Relaxed structures: Fm-3m Au(111) on R-3m B6As(0001)

13 cells of Au(111) on 3 of B6As(0001), with [3-41] along [1-100]; the film is strained by +1.3% and +1.3% in the plane and −1.8% along its normal. The learned potential PET-MAD placed the film on the substrate, for up to three pairs of terminations. DFT then relaxed up to 6 Å on each side of the interface, with the rest of the substrate held and the rest of the film rigid, and the same atoms of each slab alone.

The interface (As30Au65B180), relaxed in r2SCAN+rVV10:
275
Lattice="0 10.6175 0 -9.195 -5.3088 0 0 0 43.2" pbc="T T F"
B -6.931 -0.46 6.667
B -5.324 -0.46 6.662
B -0.801 -0.46 6.667
B -6.13 0.933 6.667
B 0 0.933 6.667
As -3.066 1.768 6.699
B -8.389 4.849 6.662
B -3.866 4.848 6.667
B -2.26 4.849 6.662
B -3.065 6.242 6.667
As -6.131 7.076 6.699
As -0.001 7.076 6.699
B -7.716 -4.454 7.558
B -6.127 -1.708 7.553
B -7.608 0.855 7.558
B -4.652 0.855 7.558
B -1.478 0.855 7.558
B -9.192 3.601 7.553
B -3.062 3.601 7.553
B -4.543 6.163 7.558
B -1.587 6.164 7.558
B -7.545 -0.818 8.21
B -4.713 -0.818 8.208
B -1.415 -0.818 8.21
B -6.131 1.635 8.215
B -0.001 1.635 8.215
B -7.778 4.491 8.208
B -4.48 4.491 8.21
B -1.648 4.491 8.208
B -3.066 6.944 8.215
As -9.194 -1.768 8.7
As -3.064 -1.768 8.7
As -6.129 3.541 8.7
B -6.129 -1.105 9.268
B -5.175 0.548 9.271
B -7.086 0.55 9.272
B -0.956 0.55 9.272
B -9.194 4.204 9.268
B -3.063 4.204 9.268
B -8.24 5.857 9.271
B -4.021 5.859 9.272
B -2.11 5.857 9.271
B -7.084 -4.09 10.423
B -6.13 -2.44 10.421
B -8.242 1.218 10.423
B -4.019 1.218 10.423
B -2.112 1.218 10.423
B -3.065 2.868 10.421
B -5.177 6.527 10.423
B -0.954 6.527 10.423
B 0 8.177 10.421
As -6.13 3.538 11.085
As 0 3.538 11.085
As -3.065 8.847 11.085
B -7.513 -2.741 11.496
B -4.747 -2.741 11.496
B -3.065 0.173 11.496
B -7.812 2.568 11.496
B -4.448 2.568 11.496
B -1.682 2.568 11.496
B -6.13 5.482 11.496
B 0 5.482 11.496
B -1.383 7.877 11.496
B -7.513 -4.338 12.16
B -6.13 -1.942 12.16
B -7.812 0.971 12.16
B -4.448 0.971 12.16
B -1.682 0.971 12.16
B -3.065 3.366 12.16
B -4.747 6.28 12.16
B -1.383 6.28 12.16
B 0 8.675 12.16
As -6.13 0 12.614
As 0 0 12.614
As -3.065 5.309 12.614
B -7.08 -2.991 13.236
B -5.181 -2.991 13.236
B -3.065 0.673 13.236
B -8.245 2.318 13.236
B -4.014 2.318 13.236
B -2.115 2.318 13.236
B -6.13 5.982 13.236
B 0 5.982 13.236
B -0.95 7.627 13.236
B -8.245 -2.318 14.379
B -4.014 -2.318 14.379
B -3.065 -0.673 14.379
B -7.08 2.991 14.379
B -5.181 2.991 14.379
B -0.95 2.991 14.379
B -6.13 4.636 14.379
B 0 4.636 14.379
B -2.115 8.3 14.379
As -6.13 0 15.002
As 0 0 15.002
As -3.065 5.309 15.002
B -7.812 -0.971 15.455
B -4.448 -0.971 15.455
B -1.682 -0.971 15.455
B -6.13 1.942 15.455
B 0 1.942 15.455
B -7.513 4.337 15.455
B -4.747 4.338 15.455
B -1.383 4.338 15.455
B -3.065 7.251 15.455
B -7.812 -2.568 16.119
B -4.448 -2.568 16.119
B -3.065 -0.173 16.119
B -7.513 2.741 16.119
B -4.747 2.741 16.119
B -1.383 2.741 16.119
B -6.13 5.136 16.119
B 0 5.136 16.119
B -1.682 8.05 16.119
As -6.13 -3.539 16.573
As -3.065 1.77 16.573
As 0 7.078 16.573
B -8.245 -1.221 17.196
B -4.014 -1.221 17.196
B -2.115 -1.221 17.196
B -6.13 2.443 17.196
B 0 2.443 17.196
B -7.08 4.087 17.196
B -5.181 4.087 17.196
B -0.95 4.087 17.196
B -3.065 7.752 17.196
B -7.08 -0.548 18.338
B -5.181 -0.548 18.338
B -0.95 -0.548 18.338
B -6.13 1.096 18.338
B 0 1.096 18.338
B -8.245 4.76 18.338
B -4.014 4.761 18.338
B -2.115 4.761 18.338
B -3.065 6.405 18.338
As -6.13 -3.539 18.961
As -3.065 1.77 18.961
As 0 7.078 18.961
B -7.812 -4.51 19.415
B -6.13 -1.597 19.415
B -7.513 0.798 19.415
B -4.747 0.798 19.415
B -1.383 0.798 19.415
B -3.065 3.712 19.415
B -4.448 6.107 19.415
B -1.682 6.107 19.415
B 0 9.021 19.415
B -7.513 -0.798 20.079
B -4.747 -0.798 20.079
B -1.383 -0.798 20.079
B -6.13 1.597 20.079
B 0 1.597 20.079
B -7.812 4.51 20.079
B -4.448 4.51 20.079
B -1.682 4.51 20.079
B -3.065 6.905 20.079
As -3.064 -1.769 20.531
As -6.13 3.538 20.521
As -0.001 3.54 20.523
B -8.246 -4.762 21.151
B -6.129 -1.095 21.152
B -7.079 0.547 21.155
B -5.18 0.548 21.158
B -0.949 0.551 21.157
B -3.067 4.215 21.155
B -4.012 5.857 21.152
B -2.118 5.856 21.159
B -0.001 9.52 21.157
B -6.13 -2.438 22.294
B -8.238 1.213 22.312
B -4.016 1.219 22.315
B -2.11 1.231 22.313
B -3.07 2.88 22.311
B -7.079 6.526 22.288
B -5.175 6.524 22.294
B -0.958 6.522 22.323
B 0.001 8.176 22.315
As -9.191 -1.769 22.905
As -3.064 -1.769 22.922
As -6.128 3.536 22.902
B -7.524 -2.739 23.355
B -4.741 -2.739 23.366
B -9.191 0.15 23.386
B -3.053 0.163 23.393
B -7.788 2.572 23.378
B -4.466 2.577 23.384
B -1.67 2.598 23.38
B -6.129 5.462 23.356
B -1.397 7.882 23.397
B -6.138 -1.916 24.011
B -7.765 0.941 24.024
B -4.472 0.947 24.03
B -1.639 0.979 24.028
B -9.186 3.403 24.029
B -3.077 3.42 24.026
B -7.535 6.258 23.999
B -4.728 6.254 24.012
B -1.416 6.256 24.053
As -9.188 -5.298 24.604
As -6.111 -0.018 24.653
As -3.085 5.324 24.666
B -7.022 -3.038 25.041
B -9.18 0.76 25.038
B -3.042 0.789 25.049
B -8.313 2.259 25.029
B -3.934 2.272 25.043
B -2.195 2.313 25.047
B -6.143 6.046 25.036
B -5.266 7.575 25.041
B -0.852 7.583 25.052
Au -8.597 -2.53 26.434
Au -3.746 8.342 26.374
Au -6.331 4.888 26.842
Au -9.035 0.065 27.027
Au -7.542 2.449 26.998
Au -4.713 2.614 27.002
Au -1.932 3.154 27.039
Au -9.192 -5.224 27.051
Au -5.783 -0.115 27.119
Au -2.826 0.191 27.085
Au -3.435 5.576 27.122
Au -1.224 8.055 27.103
Au -6.135 -2.98 27.401
Au -1.946 -1.105 29.442
Au -4.223 0.968 29.446
Au -1.325 1.642 29.368
Au -6.242 3.029 29.42
Au -3.425 3.797 29.429
Au -5.449 5.875 29.45
Au -7.807 -2.726 29.495
Au -4.797 -1.81 29.466
Au -7.087 0.094 29.481
Au -9.052 2.145 29.477
Au -0.704 4.564 29.479
Au -8.287 5.02 29.521
Au -2.667 6.74 29.462
Au -6.485 -1.503 31.796
Au -3.656 -0.687 31.796
Au -0.827 0.13 31.796
Au -8.607 0.539 31.796
Au -5.778 1.355 31.796
Au -2.948 2.172 31.796
Au -0.119 2.989 31.796
Au -7.9 3.397 31.796
Au -5.07 4.214 31.796
Au -2.241 5.031 31.796
Au -7.192 6.256 31.796
Au -4.363 7.072 31.796
Au -1.534 7.889 31.796
Au -8.841 -3.955 34.121
Au -6.011 -3.138 34.121
Au -8.133 -1.096 34.121
Au -5.304 -0.279 34.121
Au -2.475 0.537 34.121
Au -7.426 1.763 34.121
Au -4.597 2.579 34.121
Au -1.768 3.396 34.121
Au -6.719 4.621 34.121
Au -3.889 5.438 34.121
Au -1.06 6.255 34.121
Au -3.182 8.296 34.121
Au -0.353 9.113 34.121
Au -7.665 -2.729 36.498
Au -4.836 -1.912 36.498
Au -2.006 -1.095 36.498
Au -6.957 0.13 36.498
Au -4.128 0.946 36.498
Au -1.299 1.763 36.498
Au -9.079 2.172 36.498
Au -6.25 2.988 36.498
Au -3.421 3.805 36.498
Au -0.592 4.622 36.498
Au -8.372 5.03 36.498
Au -5.543 5.847 36.498
Au -2.714 6.664 36.498

The strained slab of Fm-3m Au(111) alone (Au65), relaxed in r2SCAN+rVV10:
65
Lattice="0 10.6175 0 -9.195 -5.3088 0 0 0 23.04" pbc="T T F"
Au -8.848 -3.907 6.867
Au -6.018 -3.089 6.867
Au -8.141 -1.047 6.867
Au -5.312 -0.231 6.867
Au -2.482 0.586 6.866
Au -7.435 1.811 6.866
Au -4.606 2.628 6.867
Au -1.775 3.443 6.866
Au -6.726 4.67 6.866
Au -3.896 5.488 6.866
Au -1.069 6.301 6.865
Au -3.188 8.346 6.866
Au -0.36 9.16 6.866
Au -7.663 -2.686 9.213
Au -4.833 -1.869 9.213
Au -2.004 -1.052 9.213
Au -6.955 0.173 9.213
Au -4.126 0.99 9.213
Au -1.297 1.807 9.213
Au -9.079 2.215 9.213
Au -6.249 3.031 9.213
Au -3.419 3.849 9.213
Au -0.59 4.665 9.213
Au -8.37 5.073 9.213
Au -5.541 5.89 9.213
Au -2.711 6.707 9.213
Au -6.482 -1.464 11.523
Au -3.653 -0.647 11.523
Au -0.824 0.169 11.523
Au -8.604 0.578 11.523
Au -5.775 1.395 11.523
Au -2.946 2.211 11.523
Au -0.116 3.028 11.523
Au -7.897 3.436 11.523
Au -5.068 4.253 11.523
Au -2.238 5.07 11.523
Au -7.189 6.295 11.523
Au -4.36 7.112 11.523
Au -1.531 7.928 11.523
Au -8.838 -3.915 13.847
Au -6.009 -3.099 13.847
Au -8.13 -1.057 13.847
Au -5.301 -0.24 13.847
Au -2.472 0.577 13.847
Au -7.423 1.802 13.847
Au -4.594 2.619 13.847
Au -1.765 3.435 13.847
Au -6.716 4.66 13.847
Au -3.887 5.477 13.847
Au -1.057 6.294 13.847
Au -3.179 8.336 13.847
Au -0.35 9.152 13.847
Au -7.662 -2.689 16.224
Au -4.833 -1.873 16.224
Au -2.003 -1.056 16.224
Au -6.955 0.169 16.224
Au -4.125 0.986 16.224
Au -1.296 1.802 16.224
Au -9.077 2.211 16.224
Au -6.247 3.028 16.224
Au -3.418 3.844 16.224
Au -0.589 4.661 16.224
Au -8.369 5.069 16.224
Au -5.54 5.886 16.224
Au -2.711 6.703 16.224
